Relaxed crystal structures

CoPd2Te2 (R-3m), relaxed in r2SCAN:
{"group": "R-3m", "cell": {"a": 4.201, "c": 21.59}, "sites": [["Co", "3a", 0, 0, 0], ["Pd", "6c", 0, 0, 0.3763], ["Te", "6c", 0, 0, 0.2384]]}

Co2Pd2Be (I4/mmm), relaxed in r2SCAN:
{"group": "I4/mmm", "cell": {"a": 2.673, "c": 16.586}, "sites": [["Be", "2a", 0, 0, 0], ["Co", "4e", 0, 0, 0.4207], ["Pd", "4e", 0, 0, 0.1868]]}

Co2IrPd2 (I4/mmm), relaxed in r2SCAN:
{"group": "I4/mmm", "cell": {"a": 2.706, "c": 18.381}, "sites": [["Ir", "2a", 0, 0, 0], ["Co", "4e", 0, 0, 0.4037], ["Pd", "4e", 0, 0, 0.1936]]}

ReCo2Pd2 (I4/mmm), relaxed in r2SCAN:
{"group": "I4/mmm", "cell": {"a": 2.724, "c": 18.088}, "sites": [["Re", "2a", 0, 0, 0], ["Co", "4e", 0, 0, 0.4058], ["Pd", "4e", 0, 0, 0.1932]]}

Co2RuPd2 (I4/mmm), relaxed in r2SCAN:
{"group": "I4/mmm", "cell": {"a": 2.692, "c": 18.246}, "sites": [["Ru", "2a", 0, 0, 0], ["Co", "4e", 0, 0, 0.4059], ["Pd", "4e", 0, 0, 0.1927]]}

ReCo2Pd2 (P63/mmc), relaxed in r2SCAN:
{"group": "P6_3/mmc", "cell": {"a": 2.698, "c": 21.29}, "sites": [["Re", "2c", "1/3", "2/3", 0.25], ["Co", "4e", 0, 0, 0.1535], ["Pd", "4f", "1/3", "2/3", 0.0555]]}

Co2IrPd2 (P63/mmc), relaxed in r2SCAN:
{"group": "P6_3/mmc", "cell": {"a": 2.694, "c": 21.348}, "sites": [["Ir", "2c", "1/3", "2/3", 0.25], ["Co", "4e", 0, 0, 0.1533], ["Pd", "4f", "1/3", "2/3", 0.0556]]}

Co2OsPd2 (P63/mmc), relaxed in r2SCAN:
{"group": "P6_3/mmc", "cell": {"a": 2.688, "c": 21.193}, "sites": [["Os", "2c", "1/3", "2/3", 0.25], ["Co", "4e", 0, 0, 0.1545], ["Pd", "4f", "1/3", "2/3", 0.056]]}

TcCo2Pd2 (P63/mmc), relaxed in r2SCAN:
{"group": "P6_3/mmc", "cell": {"a": 2.688, "c": 21.286}, "sites": [["Tc", "2c", "1/3", "2/3", 0.25], ["Co", "4e", 0, 0, 0.1541], ["Pd", "4f", "1/3", "2/3", 0.0558]]}

WCo2Pd2 (C2/m), relaxed in r2SCAN:
{"group": "I2/m", "cell": {"a": 5.755, "b": 3.856, "c": 6.109, "beta": 92.88}, "sites": [["W", "2a", 0, 0, 0], ["Co", "4i", 0.1959, 0, 0.4017], ["Pd", "4i", 0.4085, 0, 0.7938]]}

Co2IrPd2 (Immm), relaxed in r2SCAN:
{"group": "Immm", "cell": {"a": 2.705, "b": 3.645, "c": 13.699}, "sites": [["Ir", "2a", 0, 0, 0], ["Co", "4i", 0, 0, 0.4071], ["Pd", "4i", 0, 0, 0.1943]]}
